Relaxed structures from a DFT study of these cases:
- As in place of one Si atom in the top plane of the Si-terminated tetragonal MoSi2(112) surface
- As in place of one Si atom 0.5 Å below the Si-terminated tetragonal MoSi2(112) surface
- As in place of one Si atom 2.5 Å below the Si-terminated tetragonal MoSi2(112) surface
- As in place of one Si atom 4.4 Å below the Si-terminated tetragonal MoSi2(112) surface

They can include metastable forms, forms that only their symmetry keeps from distorting, and reference structures, such as a clean host or a free molecule. Many lattices were held, and may come from another functional. Learned potentials proposed many of the starting structures, and made any amorphous part.

A slab (1 As, 20 Mo and 47 Si atoms), relaxed in rev-vdW-DF2 with the first 20 atoms held:
68
Lattice="9.0932 0 0 -4.5466 9.0856 0 0 0 24" pbc="T T F"
Si 2.273 3.452 5.5
Si 6.82 3.452 5.5
Si -2.273 7.995 5.5
Si 2.273 7.995 5.5
Si 0 2.289 6.172
Si 4.546 2.289 6.172
Si 0 6.832 6.172
Si 4.546 6.832 6.172
Mo 2.273 1.168 6.82
Mo 6.82 1.168 6.82
Mo -2.273 5.711 6.82
Mo 2.273 5.711 6.82
Si 0 0.047 7.468
Si 4.546 0.047 7.468
Si 0 4.59 7.468
Si 4.546 4.59 7.468
Si 2.273 3.426 8.141
Si 6.82 3.426 8.141
Si -2.273 7.969 8.141
Si 2.273 7.969 8.141
Mo 0 2.293 8.791
Mo 4.547 2.293 8.792
Mo -0.001 6.837 8.791
Mo 4.548 6.837 8.79
Si 2.274 1.164 9.403
Si 6.819 1.163 9.402
Si -2.273 5.706 9.405
Si 2.274 5.705 9.405
Si -0.001 0.007 10.097
Si 4.548 0.009 10.099
Si 0.002 4.549 10.095
Si 4.545 4.55 10.098
Mo 2.273 3.426 10.745
Mo 6.819 3.426 10.744
Mo -2.273 7.969 10.747
Mo 2.271 7.965 10.74
Si 0.007 2.303 11.422
Si 4.542 2.308 11.433
Si 0 6.847 11.431
Si 4.549 6.845 11.431
Si 6.821 1.142 12.076
Si 2.274 1.15 12.083
Si -2.275 5.685 12.086
Si 2.276 5.679 12.073
Mo -0.006 0.012 12.705
Mo 4.552 0.018 12.713
Mo 0.002 4.551 12.719
Mo 4.54 4.556 12.719
Si 6.826 3.405 13.295
Si 2.276 7.946 13.303
Si -2.271 7.953 13.308
Si 2.262 3.411 13.373
Si 0.005 2.267 14.16
Si 4.514 2.287 14.197
Si -0.009 6.844 14.204
Si 4.542 6.841 14.203
Mo 2.265 1.129 14.62
Mo 6.823 1.116 14.641
Mo -2.268 5.656 14.649
Mo 2.272 5.669 14.632
Si 4.513 0.033 15.316
Si 9.066 0.02 15.308
Si -0.014 4.57 15.293
Si 4.481 4.576 15.315
Si 6.58 3.33 15.75
Si -2.38 7.902 15.778
Si 2.152 7.874 15.788
As 2.012 3.354 16.152

A slab (1 As, 20 Mo and 47 Si atoms), relaxed in rev-vdW-DF2 with the first 20 atoms held:
68
Lattice="9.0932 0 0 -4.5466 9.0856 0 0 0 24" pbc="T T F"
Si 2.273 3.452 5.5
Si 6.82 3.452 5.5
Si -2.273 7.995 5.5
Si 2.273 7.995 5.5
Si 0 2.289 6.172
Si 4.546 2.289 6.172
Si 0 6.832 6.172
Si 4.546 6.832 6.172
Mo 2.273 1.168 6.82
Mo 6.82 1.168 6.82
Mo -2.273 5.711 6.82
Mo 2.273 5.711 6.82
Si 0 0.047 7.468
Si 4.546 0.047 7.468
Si 0 4.59 7.468
Si 4.546 4.59 7.468
Si 2.273 3.426 8.141
Si 6.82 3.426 8.141
Si -2.273 7.969 8.141
Si 2.273 7.969 8.141
Mo 0.002 2.294 8.785
Mo 4.546 2.295 8.791
Mo 0 6.837 8.792
Mo 4.548 6.836 8.79
Si 2.278 1.163 9.403
Si 6.816 1.162 9.403
Si -2.276 5.704 9.404
Si 2.275 5.703 9.405
Si 4.546 0.012 10.101
Si 9.091 0.002 10.095
Si 4.544 4.548 10.104
Si 0.004 4.556 10.095
Mo 6.816 3.421 10.742
Mo 2.279 7.968 10.741
Mo 2.28 3.422 10.763
Mo -2.281 7.972 10.751
Si 0.012 2.3 11.36
Si 4.543 2.308 11.441
Si 0 6.848 11.426
Si 4.543 6.83 11.425
Si 6.805 1.138 12.083
Si 2.28 1.153 12.083
Si -2.268 5.692 12.081
Si 2.273 5.675 12.074
Mo 4.557 0.018 12.706
Mo 9.077 0.029 12.722
Mo -0.008 4.549 12.696
Mo 4.558 4.557 12.73
Si 6.863 3.405 13.286
Si 2.263 7.939 13.313
Si -2.287 7.963 13.327
Si 2.278 3.43 13.473
Si 0.012 2.291 13.917
Si 4.453 2.262 14.177
Si 4.558 6.769 14.152
Si -0.023 6.878 14.168
Mo 2.214 1.063 14.631
Mo -2.259 5.654 14.634
Mo 2.228 5.714 14.611
Mo 6.862 1.125 14.676
Si 4.558 0.061 15.32
Si 0.037 4.653 15.333
Si 4.563 8.961 15.29
Si 4.32 4.614 15.401
Si 6.289 3.355 15.654
Si -2.094 7.838 15.816
Si 2.355 7.869 15.807
As 0.232 2.215 16.305

A slab (1 As, 20 Mo and 47 Si atoms), relaxed in rev-vdW-DF2 with the first 20 atoms held:
68
Lattice="9.0932 0 0 -4.5466 9.0856 0 0 0 24" pbc="T T F"
Si 2.273 3.452 5.5
Si 6.82 3.452 5.5
Si -2.273 7.995 5.5
Si 2.273 7.995 5.5
Si 0 2.289 6.172
Si 4.546 2.289 6.172
Si 0 6.832 6.172
Si 4.546 6.832 6.172
Mo 2.273 1.168 6.82
Mo 6.82 1.168 6.82
Mo -2.273 5.711 6.82
Mo 2.273 5.711 6.82
Si 0 0.047 7.468
Si 4.546 0.047 7.468
Si 0 4.59 7.468
Si 4.546 4.59 7.468
Si 2.273 3.426 8.141
Si 6.82 3.426 8.141
Si -2.273 7.969 8.141
Si 2.273 7.969 8.141
Mo 0.001 2.296 8.796
Mo 4.547 2.296 8.795
Mo 0 6.836 8.799
Mo 4.547 6.836 8.793
Si 2.273 1.163 9.402
Si 6.82 1.163 9.402
Si -2.273 5.706 9.403
Si 2.274 5.706 9.403
Si 0 0.008 10.095
Si 4.547 0.007 10.094
Si 0 4.551 10.098
Si 4.547 4.553 10.093
Mo -2.271 7.966 10.746
Mo 2.27 7.966 10.746
Mo 2.265 3.428 10.753
Mo 6.827 3.428 10.752
Si 0 2.305 11.43
Si 4.546 2.305 11.42
Si 0.001 6.841 11.429
Si 4.548 6.848 11.426
Si 2.274 1.141 12.075
Si 6.82 1.14 12.075
Si -2.283 5.683 12.081
Si 2.284 5.681 12.079
Mo -0.002 0.017 12.71
Mo 4.545 0.021 12.709
Mo 4.547 4.557 12.703
Mo 0.001 4.556 12.771
Si 2.249 3.398 13.323
Si 6.843 3.397 13.318
Si -2.268 7.949 13.314
Si 2.275 7.947 13.311
Si 4.543 2.296 14.142
Si -0.002 2.27 14.201
Si -0.011 6.851 14.169
Si 4.536 6.863 14.176
Mo 2.28 1.103 14.634
Mo 6.809 1.099 14.637
Mo -2.28 5.648 14.637
Mo 2.284 5.648 14.637
Si 9.053 0.014 15.317
Si 4.545 4.641 15.288
Si -0.041 9.084 15.308
As 0 4.539 15.472
Si 2.565 3.274 15.816
Si 6.524 3.275 15.803
Si -2.467 7.865 15.812
Si 2.095 7.86 15.81

A slab (1 As, 20 Mo and 47 Si atoms), relaxed in rev-vdW-DF2 with the first 20 atoms held:
68
Lattice="9.0932 0 0 -4.5466 9.0856 0 0 0 24" pbc="T T F"
Si 2.273 3.452 5.5
Si 6.82 3.452 5.5
Si -2.273 7.995 5.5
Si 2.273 7.995 5.5
Si 0 2.289 6.172
Si 4.546 2.289 6.172
Si 0 6.832 6.172
Si 4.546 6.832 6.172
Mo 2.273 1.168 6.82
Mo 6.82 1.168 6.82
Mo -2.273 5.711 6.82
Mo 2.273 5.711 6.82
Si 0 0.047 7.468
Si 4.546 0.047 7.468
Si 0 4.59 7.468
Si 4.546 4.59 7.468
Si 2.273 3.426 8.141
Si 6.82 3.426 8.141
Si -2.273 7.969 8.141
Si 2.273 7.969 8.141
Mo 0.002 2.295 8.788
Mo 4.545 2.293 8.788
Mo -0.003 6.835 8.791
Mo 4.552 6.835 8.787
Si 2.273 1.163 9.401
Si 6.82 1.162 9.4
Si -2.273 5.699 9.404
Si 2.274 5.7 9.403
Si -0.001 0.012 10.098
Si 4.551 0.009 10.094
Si 0 4.542 10.105
Si 4.544 4.545 10.101
Mo 6.824 3.42 10.741
Mo -2.273 7.966 10.742
Mo 2.276 7.963 10.727
Mo 2.267 3.423 10.757
Si 0.001 2.315 11.448
Si 4.543 2.309 11.431
Si 0.011 6.836 11.435
Si 4.546 6.838 11.429
Si 2.271 1.148 12.067
Si 6.818 1.151 12.068
Si -2.282 5.666 12.054
Si 2.277 5.67 12.07
Mo -0.007 0.018 12.7
Mo 4.55 0.011 12.69
Mo 4.56 4.556 12.707
Mo -0.02 4.562 12.76
Si -2.247 7.948 13.282
Si 2.276 7.93 13.289
Si 2.275 3.412 13.448
Si 6.831 3.403 13.379
Si 4.504 2.265 14.134
Si -0.006 2.253 14.181
Si -0.012 6.804 14.198
Si 4.565 6.817 14.158
Mo 2.269 1.075 14.589
Mo 6.795 1.093 14.595
Mo -2.279 5.673 14.649
Mo 2.318 5.699 14.586
Si 4.505 0.028 15.275
Si 9.016 0.046 15.3
Si 4.45 4.567 15.348
Si 0.354 4.425 15.369
Si -2.504 7.9 15.72
Si 2.125 7.874 15.75
Si 6.409 3.252 15.868
As -1.291 4.762 17.013

A slab (1 As, 20 Mo and 47 Si atoms), relaxed in rev-vdW-DF2 with the first 20 atoms held:
68
Lattice="9.0932 0 0 -4.5466 9.0856 0 0 0 24" pbc="T T F"
Si 2.273 3.452 5.5
Si 6.82 3.452 5.5
Si -2.273 7.995 5.5
Si 2.273 7.995 5.5
Si 0 2.289 6.172
Si 4.546 2.289 6.172
Si 0 6.832 6.172
Si 4.546 6.832 6.172
Mo 2.273 1.168 6.82
Mo 6.82 1.168 6.82
Mo -2.273 5.711 6.82
Mo 2.273 5.711 6.82
Si 0 0.047 7.468
Si 4.546 0.047 7.468
Si 0 4.59 7.468
Si 4.546 4.59 7.468
Si 2.273 3.426 8.141
Si 6.82 3.426 8.141
Si -2.273 7.969 8.141
Si 2.273 7.969 8.141
Mo -0.001 2.295 8.794
Mo 4.548 2.295 8.794
Mo 0 6.837 8.795
Mo 4.547 6.837 8.795
Si 2.273 1.165 9.399
Si 6.82 1.161 9.402
Si -2.273 5.707 9.4
Si 2.273 5.708 9.403
Si 0 0.009 10.095
Si 4.547 0.009 10.095
Si 0.002 4.55 10.097
Si 4.544 4.55 10.097
Mo 2.272 3.431 10.748
Mo 6.819 3.42 10.749
Mo -2.275 7.97 10.739
Mo 2.273 7.969 10.75
Si -0.007 2.306 11.436
Si 4.553 2.305 11.436
Si 0.008 6.842 11.428
Si 4.538 6.842 11.428
Si 6.819 1.141 12.083
Si 2.273 1.184 12.054
Si -2.274 5.643 12.053
Si 2.273 5.682 12.088
Mo 0.003 0.013 12.713
Mo 4.542 0.013 12.711
Mo -0.004 4.56 12.72
Mo 4.547 4.558 12.719
Si 2.273 3.408 13.325
Si 6.819 3.397 13.327
Si 2.27 7.943 13.317
As -2.274 7.95 13.357
Si -0.009 2.29 14.219
Si 4.539 2.291 14.222
Si 0.022 6.813 14.268
Si 4.515 6.815 14.26
Mo 2.271 1.118 14.642
Mo 6.818 1.099 14.646
Mo -2.277 5.643 14.648
Mo 2.271 5.643 14.653
Si -0.034 4.529 15.327
Si 4.522 4.532 15.328
Si -0.025 9.08 15.321
Si 4.546 9.083 15.319
Si 2.158 3.331 15.828
Si 6.703 3.327 15.829
Si 2.226 7.871 15.821
Si -2.341 7.866 15.991

A slab (1 As, 20 Mo and 47 Si atoms), relaxed in rev-vdW-DF2 with the first 20 atoms held:
68
Lattice="9.0932 0 0 -4.5466 9.0856 0 0 0 24" pbc="T T F"
Si 2.273 3.452 5.5
Si 6.82 3.452 5.5
Si -2.273 7.995 5.5
Si 2.273 7.995 5.5
Si 0 2.289 6.172
Si 4.546 2.289 6.172
Si 0 6.832 6.172
Si 4.546 6.832 6.172
Mo 2.273 1.168 6.82
Mo 6.82 1.168 6.82
Mo -2.273 5.711 6.82
Mo 2.273 5.711 6.82
Si 0 0.047 7.468
Si 4.546 0.047 7.468
Si 0 4.59 7.468
Si 4.546 4.59 7.468
Si 2.273 3.426 8.141
Si 6.82 3.426 8.141
Si -2.273 7.969 8.141
Si 2.273 7.969 8.141
Mo 0 2.293 8.81
Mo 4.547 2.296 8.802
Mo 0 6.843 8.797
Mo 4.547 6.831 8.794
Si 2.282 1.159 9.402
Si 6.811 1.159 9.402
Si -2.279 5.709 9.406
Si 2.278 5.709 9.406
Si 4.546 0.005 10.101
Si 0 4.6 10.076
Si 4.546 4.554 10.099
Si 4.546 9.046 10.069
Mo 2.272 3.425 10.753
Mo 6.818 3.425 10.753
Mo -2.276 7.97 10.755
Mo 2.273 7.97 10.755
As -0.001 2.299 11.449
Si 4.547 2.308 11.438
Si 4.547 6.845 11.45
Si 0 6.849 11.45
Si 2.323 1.122 12.104
Si 6.769 1.122 12.104
Si -2.275 5.681 12.089
Si 2.272 5.681 12.089
Mo 4.544 0.003 12.723
Mo -0.002 4.55 12.712
Mo 4.545 4.553 12.713
Mo 4.544 9.083 12.723
Si 2.277 3.404 13.34
Si 6.814 3.404 13.339
Si -2.283 7.938 13.332
Si 2.283 7.938 13.33
Si 4.538 2.295 14.231
Si -0.013 6.846 14.234
Si 4.536 6.83 14.215
Si -0.009 2.307 14.349
Mo 2.268 1.109 14.65
Mo -2.273 5.648 14.649
Mo 2.269 5.649 14.648
Mo 6.82 1.106 14.651
Si 4.509 0.01 15.329
Si -0.022 4.561 15.324
Si 4.52 4.553 15.317
Si 4.51 9.073 15.322
Si 2.197 3.333 15.849
Si 6.68 3.327 15.842
Si -2.425 7.869 15.835
Si 2.113 7.869 15.832
